Relaxed point defects in WSi2O6 (C2/c)

Each is one defect in a periodic cell, named by the atoms that it adds and removes. Nearby atoms may have rearranged, and its site needn't be the most stable one. Unless it was free, the lattice is the bulk crystal's, which may come from another functional.

One Si vacancy (O72Si23W12, net moment 20 μB), relaxed in r2SCAN+U:
107
Lattice="1.8767 -9.0934 -5.0343 4.094 9.0934 15.0675 -13.4773 9.0934 10.1042" pbc="T T T"
W 1.662 -8.153 -3.833
O 1.335 -4.46 -0.038
O -1.453 -4.606 0.235
O -3.858 -2.29 1.067
W -5.307 -3.581 1.322
Si -3.386 -0.764 1.251
O -1.827 -0.6 1.822
O -4.346 -0.057 2.339
O 0.066 0.572 3.213
O 0.042 -2.305 3.515
O -4.905 2.182 3.626
W -1.387 -0.979 3.756
Si 1.611 0.638 3.799
Si -4.406 0.682 3.769
O -2.839 0.553 4.355
O -5.311 -0.123 4.849
O 1.602 -0.07 5.239
O -8.163 -0.089 5.258
O -0.906 -0.599 5.69
O -5.808 3.932 5.761
O -10.492 1.936 5.952
O -0.95 2.247 6.053
Si 0.625 -0.778 6.321
W -2.352 0.923 6.262
Si -0.499 3.758 6.338
Si -4.257 3.752 6.373
O -3.828 2.232 6.56
O 1.052 3.873 6.908
O -8.405 3.994 7.036
O 3.494 0.046 7.34
O -1.471 4.412 7.435
O -11.418 4.227 7.586
O 0.624 0.005 7.729
O -4.281 4.517 7.792
O -1.873 0.677 8.251
O -6.737 5.196 8.361
O -6.704 2.26 8.639
O 3.029 2.28 8.626
O -11.558 6.699 8.576
W -8.18 3.535 8.728
Si 3.505 0.745 8.784
Si -0.304 0.76 8.81
Si -1.407 5.271 8.792
O 0.183 2.29 8.927
W 1.628 3.571 8.901
Si -11.192 5.171 8.881
Si -5.174 5.276 8.905
O -4.67 6.785 9.063
O 0.15 5.16 9.336
O 5.055 0.558 9.362
O -9.628 4.959 9.468
O -2.343 4.582 9.909
O -5.169 4.528 10.338
O 1.844 3.962 10.621
O -7.669 3.947 10.711
O -12.521 8.312 10.773
O 2.018 6.848 11.137
O -7.668 6.745 11.178
Si -2.354 3.843 11.333
W 0.618 5.461 11.334
Si -7.152 8.279 11.333
Si -6.134 3.767 11.384
W -9.04 5.418 11.436
Si -10.959 8.232 11.364
O -10.471 6.708 11.484
O -0.806 6.792 11.554
O 4.451 2.295 11.698
Si 4.717 3.877 11.841
O -0.798 3.92 11.925
O -5.589 8.429 11.867
O -3.245 4.661 12.388
O -8.078 9.041 12.427
O -6.215 4.431 12.835
O 3.582 4.502 12.783
O -10.964 8.949 12.806
O -8.811 5.038 13.161
O 1.103 5.071 13.264
O -3.474 7.039 13.531
Si -3.22 5.478 13.777
Si -8.106 9.819 13.842
Si 2.651 5.217 13.869
W -5.072 8.207 13.876
O 3.099 6.75 14.034
O -6.274 6.722 14.074
O -11.357 11.257 14.064
Si -5.98 5.133 14.272
O -1.762 5.123 14.486
O -6.566 9.665 14.46
O -9.063 9.099 14.923
O 0.684 9.101 14.901
O -2.165 9.19 15.305
O -4.633 8.571 15.809
O -4.735 11.429 16.219
Si -9.088 8.345 16.352
Si -3.072 8.405 16.395
W -6.11 10.049 16.407
O -2.619 6.896 16.547
O -7.592 11.325 16.554
O -7.516 8.459 16.933
O -3.094 9.153 17.822
O -5.624 9.599 18.323
Si -4.075 9.803 18.924
W -2.226 12.635 18.916
O -3.657 11.329 19.135
O -6.305 13.995 19.726
O -8.789 13.63 20.466
W -8.925 17.115 23.886
